Relaxed surfaces of NbTi4N2C3 (C2/m)

Miller indices refer to the conventional cell with roughly a = 10.1 Å, b = 3.1 Å, c = 7.5 Å, beta = 119.5°. A slab's termination, or an adsorbate's site, needn't be the most stable one. Unless it was free, the lattice is the bulk crystal's, which may come from another functional.

A (31-2) slab (15 C, 10 N, 5 Nb and 20 Ti atoms), relaxed in r2SCAN:
50
Lattice="6.8236 0 0 -0.0152 6.8462 0 0 0 23.4972" pbc="T T F"
C 5.431 4.107 7.339
N 4.07 1.365 7.433
C 2.711 5.454 7.425
C 0.012 6.82 7.387
Ti 2.065 0.674 7.544
Nb 6.139 2.038 7.524
N 1.384 2.731 7.456
Ti 4.753 6.142 7.509
Ti 3.379 3.425 7.557
Ti 0.691 4.797 7.553
C 4.751 6.17 9.544
C 2.048 0.67 9.577
Ti 4.096 1.319 9.628
C 6.157 2.017 9.572
Ti 1.387 2.703 9.634
N 3.374 3.413 9.556
Nb 5.442 4.108 9.606
N 0.704 4.786 9.565
Ti 2.707 5.5 9.615
Ti -0.011 6.832 9.613
Ti 2.032 0.691 11.743
C 4.077 1.378 11.719
Ti 6.141 2.045 11.72
C 1.364 2.718 11.749
N 2.689 5.451 11.744
Nb 4.768 6.141 11.749
Ti 3.411 3.39 11.778
C 5.475 4.057 11.778
Ti 0.696 4.744 11.755
N 0.024 6.83 11.754
N 2.024 0.649 13.932
Nb 4.11 1.327 13.891
N 6.178 2.022 13.941
Ti 1.341 2.732 13.863
C 3.395 3.418 13.925
Ti 5.456 4.116 13.87
C 0.68 4.765 13.92
Ti 2.724 5.45 13.884
Ti 0.006 6.782 13.883
C 4.786 6.112 13.954
Ti 2.038 0.638 15.944
Ti 6.173 2.01 15.94
N 1.345 2.704 16.041
Nb 3.413 3.397 15.973
Ti 0.663 4.761 15.953
Ti 4.783 6.139 15.988
N 5.482 4.07 16.064
C 2.701 5.461 16.11
C 0.002 6.828 16.073
C 4.121 1.328 16.158

A (101) slab (15 C, 10 N, 5 Nb and 20 Ti atoms), relaxed in r2SCAN:
50
Lattice="3.0576 0 0 0 15.3392 0 0 0 23.4591" pbc="T T F"
C 0 3.118 7.371
C 0 9.183 7.397
N 0 12.242 7.405
C 0 15.298 7.351
Nb 1.529 1.539 7.518
Ti 1.529 4.622 7.525
N 0 6.158 7.456
Ti 1.529 10.708 7.508
Ti 1.529 13.796 7.504
Ti 1.529 7.669 7.574
N 1.529 7.658 9.528
C 1.529 10.69 9.548
N 1.529 1.544 9.552
Ti 0 3.108 9.616
C 1.529 4.6 9.551
Ti 0 6.094 9.608
Ti 0 9.228 9.609
Nb 0 12.273 9.603
C 1.529 13.846 9.568
Ti 0 15.305 9.598
Ti 1.529 1.488 11.72
N 0 3.053 11.684
Ti 1.529 4.611 11.717
C 0 6.085 11.727
Nb 1.529 7.666 11.73
C 0 9.248 11.732
Ti 1.529 10.722 11.742
Ti 1.529 13.845 11.74
C 0 15.336 11.73
N 0 12.28 11.775
Ti 0 6.104 13.85
Ti 0 12.225 13.843
Ti 0 0.028 13.861
C 1.529 1.487 13.892
Nb 0 3.059 13.856
C 1.529 4.643 13.911
N 1.529 7.675 13.931
Ti 0 9.239 13.851
C 1.529 10.733 13.909
N 1.529 13.788 13.908
Ti 1.529 7.664 15.885
Ti 1.529 10.71 15.934
Nb 1.529 13.794 15.941
Ti 1.529 1.537 15.955
Ti 1.529 4.625 15.952
N 0 9.175 16.003
C 0 0.035 16.109
N 0 3.091 16.054
C 0 6.15 16.062
C 0 12.214 16.088
